Relaxed point defects in Ca3GaN3 (P63/m)

Each is one defect in a periodic cell, named by the atoms that it adds and removes. Nearby atoms may have rearranged, and its site needn't be the most stable one. Unless it was free, the lattice is the bulk crystal's, which may come from another functional.

One N vacancy (Ca36Ga12N35, net moment 1 μB), relaxed in r2SCAN:
83
Lattice="0 0 10.0998 10.7351 6.1979 0 -10.7351 6.1979 0" pbc="T T T"
Ca -1.468 1.599 1.262
N 0.836 2.449 1.262
Ca -4.492 3.933 1.262
Ca 2.799 4.02 1.262
Ga -0.063 4.126 1.262
N 5.284 4.277 1.262
N 8.273 5.624 1.262
N -6.116 5.683 1.262
N 1.085 5.676 1.262
Ca -8.477 6.644 1.262
Ca 5.877 6.643 1.262
Ca -1.233 6.707 1.262
Ca -5.093 7.939 1.262
Ca 2.069 7.947 1.262
N -2.771 8.572 1.262
N 4.321 8.64 1.262
Ca -0.767 10.195 1.262
Ga -3.574 10.299 1.262
Ga 3.508 10.349 1.262
N 1.636 10.513 1.262
Ga -3.561 2.08 3.609
N -1.663 1.915 3.777
Ga 3.577 2.073 3.787
Ca 0.765 2.197 3.781
N -4.352 3.821 3.765
N 2.786 3.793 3.797
Ca 5.087 4.46 3.778
Ca -5.85 5.774 3.786
Ca 1.315 5.76 3.774
Ca 8.46 5.769 3.806
N -8.251 6.722 3.793
N -1.096 6.694 3.771
N 6.077 6.722 3.783
N -5.273 8.097 3.789
N 1.878 8.092 3.791
Ga -0.005 8.257 3.8
Ca -2.83 8.363 3.787
Ca 4.343 8.369 3.798
N -0.814 9.963 3.798
Ca 1.487 10.657 3.79
Ca -2.062 4.441 3.919
Ca -1.512 1.749 6.312
N 0.797 2.425 6.312
Ca -4.371 3.99 6.312
Ca 2.832 4.036 6.312
Ga -7.171 4.141 6.312
Ga 0.02 4.137 6.312
N -1.878 4.31 6.312
N 5.279 4.308 6.312
N -6.073 5.679 6.312
N 1.083 5.695 6.312
N 8.252 5.678 6.312
Ca -8.475 6.636 6.312
Ca -1.298 6.649 6.312
Ca 5.879 6.642 6.312
Ca -5.087 7.947 6.312
Ca 2.075 7.949 6.312
N -2.78 8.606 6.312
N 4.377 8.625 6.312
Ca -0.766 10.212 6.312
Ga -3.577 10.326 6.312
N 1.681 10.499 6.312
Ca -2.062 4.441 8.706
N -1.663 1.915 8.848
Ga 3.577 2.073 8.837
Ca 0.765 2.197 8.844
N 2.786 3.793 8.828
Ca 5.087 4.46 8.847
Ca -5.85 5.774 8.839
Ca 8.46 5.769 8.819
N -8.251 6.722 8.832
N 6.077 6.722 8.842
N -5.273 8.097 8.836
N 1.878 8.092 8.833
Ga -0.005 8.257 8.825
Ca -2.83 8.363 8.838
Ca 4.343 8.369 8.827
N -0.814 9.963 8.827
Ca 1.487 10.657 8.834
N -4.352 3.821 8.86
Ca 1.315 5.76 8.851
N -1.096 6.694 8.854
Ga -3.561 2.08 9.016
